Relaxed structures from a DFT study of S on N's site at the threading mixed (a+c) dislocation in GaN (P63mc)

They can include metastable forms and reference structures, such as a clean host or a free molecule. Learned potentials proposed many of the starting structures, and made any amorphous part.

The defect in the dipole's cell (Ga336N335S, net moment 1 μB), relaxed in r2SCAN:
672
Lattice="19.2073 -19.3712 2.4399 18.9034 19.3712 -3.2153 0 0 10.3674" pbc="T T T"
N 21.72 9.214 -1.766
N 16.975 11.992 -1.816
N 23.352 11.994 -1.78
N 20.19 11.981 -1.729
N 15.54 14.849 -1.706
N 18.779 14.763 -1.612
N 21.953 14.761 -1.611
Ga 28.043 7.448 -1.518
Ga 13.696 10.131 -1.505
Ga 15.304 7.279 -1.357
Ga 26.456 10.162 -1.373
N 20.655 17.539 -1.402
N 17.483 17.58 -1.4
Ga 24.915 7.425 -1.208
Ga 16.909 10.112 -1.238
Ga 23.309 10.158 -1.172
Ga 15.373 12.948 -1.24
Ga 24.951 12.915 -1.175
Ga 26.616 4.719 -1.147
Ga 18.553 7.347 -1.127
Ga 21.76 7.388 -1.083
Ga 20.128 10.13 -1.127
Ga 18.601 12.895 -1.084
Ga 21.795 12.906 -1.067
Ga 23.501 4.653 -0.954
Ga 20.328 4.613 -0.918
Ga 17.227 15.706 -0.948
Ga 20.402 15.675 -0.904
Ga 28.584 2.091 -0.829
Ga 22.278 1.872 -0.657
Ga 25.429 1.932 -0.733
Ga 19.111 18.458 -0.68
Ga 35.346 0.975 -0.613
Ga 32.204 1.243 -0.622
Ga 19.124 1.825 -0.636
Ga 27.282 -0.76 -0.425
N 32.569 4.781 -0.384
N 7.086 4.646 -0.268
Ga 12.846 0.539 -0.124
Ga 34.168 3.778 -0.118
N 10.36 4.579 -0.096
Ga 9.885 0.843 0.04
N 8.866 7.403 -0.047
S 31.351 -4.267 0.108
Ga 29.133 -3.368 0.062
Ga 3.581 0.923 0.069
Ga 6.741 0.915 0.053
N 10.533 10.222 0.132
N 29.552 4.805 0.248
N 12.124 7.322 0.248
Ga 16.775 -3.8 0.305
Ga 5.45 3.7 0.275
Ga 8.659 3.667 0.344
N 13.73 4.401 0.425
N 27.981 7.473 0.422
Ga 7.212 6.474 0.463
N 13.745 10.153 0.464
Ga 11.931 3.574 0.572
N 15.337 7.27 0.614
N 26.411 10.185 0.571
N 12.199 -4.774 0.722
Ga 31.187 4.086 0.701
Ga 10.43 6.415 0.659
N 24.891 7.422 0.738
N 16.933 10.113 0.728
N 15.421 12.962 0.725
Ga 15.392 -6.59 0.825
N 26.586 4.699 0.794
N 18.569 7.326 0.836
N 20.126 10.133 0.829
N 23.286 10.168 0.778
N 24.907 12.948 0.773
N 10.644 -7.439 0.881
Ga 31.28 -6.421 0.885
N 17.122 4.5 0.929
Ga 29.607 6.608 0.872
N 21.759 7.377 0.87
Ga 12.09 9.203 0.904
N 18.602 12.916 0.876
N 21.77 12.93 0.886
N 20.352 4.582 1.041
N 23.508 4.633 0.996
Ga 13.678 6.284 1.043
N 17.209 15.738 1.006
N 20.369 15.711 1.049
N 33.519 -1.635 1.06
N 28.631 2.025 1.12
Ga 28.022 9.275 1.055
Ga 13.756 12.016 1.139
N 7.558 -7.388 1.238
Ga 13.84 -4.063 1.181
N 25.453 1.904 1.223
Ga 15.299 9.153 1.227
Ga 12.276 -6.586 1.33
N 9.231 -4.667 1.27
N 35.372 1.045 1.346
N 32.238 1.337 1.317
N 15.996 1.641 1.347
N 19.149 1.782 1.322
N 22.304 1.841 1.299
Ga 26.502 6.539 1.301
Ga 24.886 9.25 1.341
N 19.074 18.499 1.273
N 30.274 -0.508 1.381
Ga 28.19 3.851 1.38
Ga 16.96 6.39 1.418
Ga 18.527 9.19 1.429
Ga 16.975 11.966 1.406
Ga 10.695 -9.242 1.494
N 6.176 -4.608 1.507
Ga 33.305 -3.473 1.492
N 27.274 -0.772 1.516
Ga 23.37 6.485 1.513
Ga 21.728 9.224 1.465
Ga 20.184 11.972 1.498
Ga 23.357 11.991 1.454
Ga 15.58 14.779 1.51
N 11.202 -1.986 1.564
N 21.043 -0.959 1.633
N 24.184 -0.908 1.58
Ga 15.585 3.514 1.581
Ga 20.193 6.448 1.552
Ga 18.765 14.746 1.612
Ga 21.939 14.747 1.619
N 8.067 -1.848 1.692
N 14.752 -1.365 1.698
N 17.879 -1.054 1.709
Ga 18.799 3.652 1.738
Ga 25.12 3.754 1.657
Ga 9.17 -6.505 1.781
N 4.913 -1.83 1.777
Ga 35.177 -0.828 1.78
N 12.826 0.57 1.805
Ga 21.985 3.703 1.753
N 34.142 3.866 1.817
Ga 17.468 17.543 1.83
Ga 20.632 17.518 1.826
Ga 10.834 -3.824 1.85
N 22.96 -3.706 1.899
N 26.091 -3.659 1.886
N 29.088 -3.383 1.919
Ga 32.092 -0.585 1.88
Ga 27.107 1.087 1.935
N 19.835 -3.748 1.996
N 3.607 0.947 2.023
N 6.765 0.943 2.007
N 9.899 0.885 1.991
Ga 23.938 0.964 2.006
Ga 30.349 1.483 1.99
N 23.076 -14.722 2.133
N 24.795 -6.462 2.139
Ga 7.779 -3.707 2.143
Ga 17.652 0.832 2.093
Ga 20.782 0.914 2.056
Ga 33.851 2.012 2.13
N 19.906 -14.721 2.199
N 23.263 -9.23 2.25
N 21.605 -6.491 2.167
N 16.751 -3.883 2.241
Ga 14.647 0.578 2.246
N 5.476 3.724 2.232
N 21.63 -11.982 2.27
N 24.83 -11.966 2.256
N 20.087 -9.252 2.35
N 26.485 -9.195 2.316
N 28.045 -6.386 2.291
Ga 4.654 -3.689 2.272
Ga 22.671 -1.834 2.342
Ga 25.821 -1.773 2.293
Ga 28.931 -1.562 2.25
N 8.689 3.702 2.307
N 16.784 -14.661 2.388
N 18.473 -11.973 2.43
N 18.462 -6.542 2.358
Ga 19.525 -1.883 2.418
Ga 12.875 -1.401 2.405
Ga 9.711 -1.001 2.392
N 7.234 6.492 2.423
Ga 19.621 -18.448 2.546
Ga 16.375 -2.037 2.523
Ga 3.368 -0.919 2.51
Ga 6.534 -0.927 2.464
N 11.962 3.599 2.53
N 31.063 3.764 2.513
N 16.933 -9.26 2.612
Ga 24.578 -4.584 2.612
N 10.464 6.431 2.626
Ga 21.482 -15.681 2.735
N 15.335 -11.939 2.748
Ga 21.444 -4.626 2.661
Ga 27.776 -4.473 2.667
Ga 11.563 1.701 2.722
Ga 8.39 1.821 2.737
Ga 5.222 1.855 2.725
Ga 18.342 -15.675 2.846
Ga 23.221 -7.375 2.821
N 15.334 -6.562 2.763
Ga 18.363 -4.688 2.842
Ga 2.058 1.851 2.75
N 29.545 6.542 2.809
Ga 20.063 -12.92 2.944
Ga 23.224 -12.905 2.857
Ga 21.691 -10.156 2.932
Ga 24.872 -10.122 2.907
Ga 20.075 -7.415 2.936
Ga 26.433 -7.319 2.874
N 31.402 -6.275 2.88
Ga 32.672 4.682 2.864
N 12.127 9.189 2.878
Ga 28.085 -10.103 3.048
N 13.786 -9.242 3.005
N 13.72 -3.777 2.998
Ga 7.103 4.617 2.953
N 13.738 6.29 3.021
N 27.973 9.243 2.995
Ga 18.547 -10.167 3.113
Ga 10.361 4.532 3.116
N 13.841 11.951 3.102
Ga 16.938 -12.89 3.177
N 12.205 -11.895 3.192
Ga 16.96 -7.445 3.225
Ga 29.693 -7.245 3.181
N 26.448 6.492 3.245
Ga 8.85 7.38 3.167
N 15.346 9.129 3.199
N 12.214 -6.528 3.269
Ga 15.307 -4.725 3.321
N 28.094 3.751 3.32
N 24.859 9.232 3.287
Ga 10.488 10.182 3.339
Ga 15.411 -10.147 3.442
N 10.639 -9.207 3.435
N 33.209 -3.536 3.416
N 16.991 6.365 3.384
N 18.548 9.181 3.389
N 21.725 9.211 3.418
N 17.011 11.967 3.372
N 23.358 11.992 3.403
N 15.535 3.518 3.524
Ga 29.697 4.747 3.495
N 20.186 6.422 3.509
N 23.339 6.452 3.463
Ga 12.081 7.289 3.456
N 20.205 11.974 3.454
N 15.716 14.795 3.452
Ga 13.831 -12.805 3.589
N 25.06 3.696 3.604
N 18.827 14.757 3.571
N 21.97 14.759 3.572
Ga 13.837 -7.448 3.665
N 9.11 -6.463 3.724
N 35.148 -0.803 3.731
N 18.764 3.618 3.697
N 21.939 3.659 3.707
Ga 13.76 4.412 3.659
Ga 28.044 7.449 3.666
Ga 13.726 10.093 3.692
N 10.737 -3.738 3.785
N 32.09 -0.581 3.816
Ga 15.312 7.263 3.83
Ga 26.458 10.162 3.811
N 20.664 17.539 3.783
N 17.5 17.571 3.79
Ga 12.267 -10.109 3.863
Ga 31.523 -4.435 3.907
N 27.056 1.016 3.898
N 30.291 1.361 3.933
Ga 16.924 10.097 3.949
Ga 15.412 12.922 3.949
Ga 12.349 -4.729 3.969
N 17.606 0.789 4.043
N 20.733 0.864 4.009
N 23.882 0.91 3.963
Ga 26.617 4.72 4.038
Ga 24.916 7.425 3.977
Ga 23.312 10.157 4.012
Ga 24.955 12.915 4.008
Ga 10.712 -7.418 4.125
N 7.713 -3.656 4.088
N 33.85 2.086 4.081
Ga 17.084 4.546 4.145
Ga 18.558 7.34 4.058
Ga 21.762 7.386 4.102
Ga 20.134 10.125 4.057
Ga 18.619 12.891 4.098
Ga 21.802 12.905 4.117
N 4.605 -3.648 4.222
N 28.898 -1.645 4.204
N 14.61 0.549 4.179
Ga 23.502 4.653 4.231
N 22.625 -1.887 4.296
N 25.781 -1.827 4.254
Ga 33.504 -1.694 4.282
N 12.821 -1.326 4.34
Ga 20.331 4.611 4.267
Ga 17.285 15.692 4.261
Ga 20.424 15.674 4.283
N 19.477 -1.939 4.372
N 6.477 -0.879 4.419
N 9.653 -0.948 4.351
Ga 28.586 2.094 4.355
N 19.645 -18.416 4.502
Ga 7.586 -7.387 4.48
Ga 9.262 -4.692 4.514
N 16.374 -2.117 4.473
N 3.32 -0.876 4.464
Ga 19.126 1.824 4.548
Ga 22.28 1.872 4.528
Ga 25.43 1.934 4.455
Ga 19.12 18.458 4.504
N 21.401 -4.669 4.612
N 24.572 -4.622 4.571
N 27.788 -4.545 4.643
Ga 30.309 -0.501 4.649
Ga 35.356 0.983 4.576
Ga 32.207 1.258 4.562
Ga 15.977 1.715 4.57
N 21.501 -15.657 4.688
Ga 6.172 -4.623 4.743
N 11.501 1.787 4.68
N 2.013 1.892 4.703
N 5.18 1.895 4.68
N 8.352 1.87 4.693
N 18.349 -15.638 4.795
N 23.234 -12.889 4.811
N 23.204 -7.391 4.776
N 26.445 -7.34 4.839
N 18.289 -4.746 4.786
Ga 11.15 -2.073 4.799
Ga 24.174 -0.876 4.808
Ga 27.281 -0.755 4.774
N 32.569 4.78 4.801
N 20.056 -12.901 4.893
N 21.678 -10.153 4.882
N 24.879 -10.12 4.865
N 20.031 -7.435 4.882
Ga 8.037 -1.882 4.919
Ga 14.725 -1.284 4.937
Ga 17.863 -0.994 4.932
Ga 21.027 -0.922 4.862
N 7.085 4.642 4.914
N 28.11 -10.11 5.014
Ga 29.319 -3.432 5.042
Ga 4.887 -1.851 5.006
N 16.909 -12.864 5.118
N 18.512 -10.166 5.057
N 29.744 -7.284 5.148
Ga 22.959 -3.673 5.131
Ga 26.123 -3.612 5.122
Ga 12.847 0.538 5.059
Ga 34.17 3.782 5.067
N 10.36 4.576 5.087
N 8.86 7.391 5.133
N 16.892 -7.476 5.168
Ga 19.831 -3.71 5.231
Ga 9.886 0.843 5.224
Ga 6.742 0.915 5.236
Ga 18.108 -17.498 5.26
N 15.189 -4.817 5.257
Ga 3.582 0.923 5.252
N 10.514 10.187 5.31
Ga 19.958 -14.754 5.433
Ga 23.111 -14.748 5.362
N 15.355 -10.164 5.383
Ga 21.608 -6.463 5.398
Ga 24.786 -6.43 5.36
N 29.551 4.799 5.434
N 12.123 7.316 5.43
N 13.763 -12.846 5.529
Ga 21.66 -11.99 5.503
Ga 24.838 -11.974 5.481
Ga 23.269 -9.215 5.48
Ga 26.47 -9.186 5.538
Ga 28.022 -6.364 5.503
Ga 16.776 -3.8 5.489
Ga 5.45 3.698 5.458
Ga 8.659 3.666 5.528
Ga 16.858 -14.71 5.628
Ga 20.114 -9.241 5.587
N 13.762 -7.483 5.604
Ga 18.485 -6.513 5.599
N 13.732 4.399 5.61
Ga 7.208 6.468 5.647
N 27.981 7.471 5.606
Ga 18.525 -11.99 5.67
N 13.731 10.164 5.664
N 12.204 -10.139 5.802
Ga 11.931 3.573 5.756
Ga 10.428 6.411 5.843
N 15.335 7.273 5.802
N 26.41 10.184 5.755
Ga 16.981 -9.271 5.854
N 12.2 -4.774 5.906
N 31.882 -4.591 5.856
Ga 31.187 4.083 5.886
N 24.893 7.419 5.922
N 16.928 10.117 5.913
N 15.378 12.961 5.917
Ga 15.4 -11.976 5.99
Ga 15.393 -6.59 6.008
Ga 31.41 -6.509 6.004
N 26.591 4.691 5.979
N 18.569 7.328 6.021
N 20.125 10.133 6.014
N 23.285 10.167 5.962
N 24.905 12.948 5.957
N 10.646 -7.439 6.064
N 17.123 4.501 6.115
Ga 29.606 6.605 6.056
N 21.761 7.376 6.055
Ga 12.083 9.197 6.087
N 18.59 12.914 6.058
N 21.765 12.929 6.071
Ga 13.843 -9.273 6.249
N 33.549 -1.639 6.218
N 20.354 4.581 6.226
N 23.514 4.627 6.182
Ga 13.678 6.284 6.227
Ga 28.022 9.273 6.239
N 17.179 15.722 6.217
N 20.359 15.708 6.237
N 28.644 2.005 6.307
Ga 13.688 12.058 6.335
Ga 12.273 -11.935 6.435
N 7.56 -7.389 6.422
Ga 13.841 -4.063 6.364
N 25.472 1.884 6.412
Ga 15.289 9.164 6.41
Ga 12.277 -6.586 6.514
N 9.234 -4.667 6.453
Ga 33.44 -3.543 6.53
N 35.379 1.037 6.533
N 32.245 1.319 6.504
N 15.998 1.642 6.531
N 19.152 1.782 6.507
N 22.312 1.838 6.484
Ga 26.503 6.533 6.485
Ga 24.885 9.249 6.525
N 19.067 18.497 6.457
N 30.311 -0.545 6.572
Ga 28.193 3.836 6.567
Ga 16.958 6.393 6.602
Ga 18.522 9.194 6.612
Ga 21.726 9.224 6.649
Ga 16.95 11.977 6.584
Ga 23.354 11.991 6.637
Ga 10.695 -9.242 6.678
N 6.183 -4.608 6.69
N 11.203 -1.986 6.748
N 27.33 -0.835 6.719
Ga 20.193 6.449 6.736
Ga 23.372 6.482 6.697
Ga 20.176 11.973 6.681
Ga 15.464 14.81 6.671
N 21.052 -0.961 6.817
N 24.205 -0.916 6.763
Ga 15.584 3.515 6.763
Ga 25.128 3.742 6.842
Ga 18.745 14.741 6.797
Ga 21.932 14.746 6.804
N 8.069 -1.848 6.876
N 14.754 -1.364 6.882
N 17.883 -1.055 6.892
Ga 18.8 3.652 6.922
Ga 21.988 3.701 6.937
Ga 9.172 -6.505 6.965
Ga 10.835 -3.823 7.034
N 4.918 -1.829 6.961
Ga 35.186 -0.842 6.972
N 12.827 0.57 6.988
N 34.143 3.861 7.001
Ga 17.454 17.539 7.008
Ga 20.626 17.516 7.01
N 22.99 -3.707 7.085
N 26.177 -3.662 7.08
N 29.431 -3.56 7.086
Ga 32.128 -0.609 7.071
Ga 27.134 1.051 7.122
N 18.063 -17.452 7.213
N 19.847 -3.748 7.18
N 3.609 0.947 7.207
N 6.767 0.943 7.19
N 9.9 0.885 7.175
Ga 20.787 0.913 7.24
Ga 23.946 0.958 7.191
Ga 30.361 1.461 7.179
N 23.076 -14.722 7.316
N 21.609 -6.489 7.349
N 24.801 -6.462 7.318
Ga 7.783 -3.707 7.326
Ga 17.654 0.832 7.277
Ga 33.854 2.007 7.315
N 19.907 -14.719 7.382
N 24.828 -11.968 7.439
N 23.263 -9.227 7.433
N 16.756 -3.882 7.425
Ga 29.007 -1.657 7.399
Ga 14.648 0.579 7.43
N 5.476 3.723 7.416
N 21.63 -11.981 7.454
N 20.087 -9.25 7.533
N 26.481 -9.2 7.5
N 18.463 -6.541 7.541
N 28.045 -6.414 7.466
Ga 4.663 -3.689 7.457
Ga 22.683 -1.835 7.526
Ga 25.838 -1.78 7.489
N 8.69 3.702 7.49
N 16.786 -14.659 7.571
N 18.474 -11.971 7.614
Ga 19.531 -1.883 7.601
Ga 12.876 -1.401 7.589
Ga 9.712 -1.001 7.575
Ga 6.536 -0.927 7.648
N 7.232 6.489 7.607
Ga 19.626 -18.446 7.73
Ga 16.378 -2.037 7.707
Ga 3.373 -0.918 7.695
N 11.963 3.6 7.714
N 31.066 3.758 7.698
N 16.933 -9.26 7.795
Ga 21.46 -4.624 7.843
Ga 24.619 -4.584 7.792
Ga 27.855 -4.5 7.826
Ga 31.223 -4.392 7.804
N 10.463 6.431 7.809
Ga 21.483 -15.681 7.919
N 15.335 -11.939 7.932
N 15.334 -6.562 7.947
N 31.311 -6.396 7.942
Ga 11.564 1.702 7.906
Ga 8.391 1.821 7.921
Ga 2.06 1.852 7.934
Ga 5.223 1.855 7.91
Ga 18.344 -15.673 8.031
Ga 23.223 -12.906 8.041
Ga 23.224 -7.372 8.004
Ga 18.37 -4.687 8.025
Ga 32.673 4.68 8.048
N 29.545 6.54 7.993
Ga 20.063 -12.918 8.127
Ga 21.691 -10.154 8.115
Ga 24.868 -10.124 8.091
Ga 20.078 -7.413 8.119
Ga 26.427 -7.324 8.058
Ga 7.103 4.616 8.137
N 12.115 9.192 8.061
Ga 28.073 -10.122 8.232
N 13.786 -9.242 8.189
N 13.721 -3.777 8.181
N 13.735 6.295 8.205
N 27.973 9.243 8.179
Ga 18.548 -10.166 8.296
Ga 10.361 4.533 8.3
N 13.735 12.039 8.318
Ga 16.938 -12.888 8.361
N 12.204 -11.897 8.376
Ga 16.961 -7.444 8.409
Ga 29.658 -7.3 8.357
N 33.203 -3.504 8.425
N 26.448 6.491 8.428
Ga 8.846 7.378 8.352
N 15.325 9.158 8.38
N 12.214 -6.527 8.453
Ga 15.309 -4.724 8.504
N 28.094 3.747 8.505
N 24.857 9.233 8.471
Ga 10.474 10.178 8.527
Ga 15.411 -10.147 8.626
N 10.638 -9.208 8.619
N 16.984 6.375 8.567
N 23.338 6.452 8.646
Ga 12.079 7.293 8.64
N 18.536 9.192 8.573
N 15.533 3.521 8.706
Ga 29.698 4.745 8.677
N 20.182 6.427 8.692
Ga 13.831 -12.805 8.773
Ga 13.837 -7.448 8.848
N 25.06 3.693 8.786
Ga 13.76 4.415 8.842
N 9.109 -6.463 8.908
N 35.126 -0.813 8.923
N 18.761 3.621 8.88
N 21.938 3.66 8.891
Ga 12.266 -10.11 9.047
N 10.737 -3.738 8.969
N 32.088 -0.596 9.012
N 23.88 0.907 9.145
N 27.056 1.006 9.076
N 30.282 1.343 9.113
Ga 12.35 -4.729 9.153
N 17.605 0.79 9.226
N 20.731 0.864 9.192
Ga 10.711 -7.419 9.309
N 7.711 -3.656 9.272
N 33.843 2.083 9.263
Ga 17.08 4.551 9.327
N 4.601 -3.648 9.407
N 25.774 -1.835 9.441
Ga 33.476 -1.767 9.434
N 28.9 -1.701 9.351
N 14.609 0.55 9.363
N 22.622 -1.889 9.479
N 12.82 -1.325 9.524
N 9.652 -0.947 9.535
N 19.475 -1.939 9.555
N 3.317 -0.877 9.648
N 6.476 -0.879 9.604
N 19.649 -18.415 9.686
Ga 7.584 -7.388 9.663
Ga 9.262 -4.692 9.698
N 24.558 -4.631 9.744
N 16.373 -2.117 9.656
N 21.396 -4.671 9.792
N 27.777 -4.562 9.782
Ga 30.295 -0.521 9.824
Ga 15.976 1.716 9.753
N 21.501 -15.657 9.872
Ga 6.169 -4.623 9.928
N 11.5 1.788 9.864
N 2.01 1.891 9.887
N 5.179 1.896 9.864
N 8.351 1.871 9.877
N 18.349 -15.639 9.979
N 23.233 -12.889 9.995
N 24.875 -10.122 10.049
N 23.198 -7.393 9.959
N 26.432 -7.343 10.024
N 18.286 -4.747 9.968
Ga 11.15 -2.073 9.982
Ga 21.024 -0.922 10.045
Ga 24.169 -0.877 9.996
N 20.056 -12.902 10.076
N 21.675 -10.154 10.066
N 20.029 -7.436 10.066
Ga 8.036 -1.882 10.103
Ga 14.725 -1.284 10.12
Ga 17.861 -0.993 10.115
N 18.511 -10.167 10.24
N 28.1 -10.118 10.199
Ga 4.885 -1.851 10.19
N 16.909 -12.866 10.302
N 29.703 -7.308 10.346
Ga 22.952 -3.675 10.313
Ga 26.102 -3.628 10.301
Ga 18.111 -17.5 10.445
N 16.89 -7.477 10.351
N 15.188 -4.817 10.44
Ga 19.828 -3.71 10.414
Ga 23.111 -14.749 10.546
Ga 24.777 -6.432 10.547
Ga 19.958 -14.754 10.617
N 15.354 -10.165 10.566
Ga 21.605 -6.464 10.582
N 13.763 -12.847 10.712
Ga 21.659 -11.991 10.687
Ga 24.837 -11.975 10.665
Ga 23.266 -9.217 10.663
Ga 26.465 -9.188 10.721
Ga 28.005 -6.365 10.692
Ga 16.858 -14.711 10.812
Ga 20.112 -9.242 10.77
N 13.761 -7.484 10.788
Ga 18.483 -6.513 10.782
Ga 18.524 -11.99 10.853
N 12.203 -10.14 10.986
Ga 16.98 -9.271 11.037
Ga 15.4 -11.977 11.173
Ga 13.843 -9.273 11.433
Ga 12.273 -11.936 11.619
N 18.058 -17.455 12.397
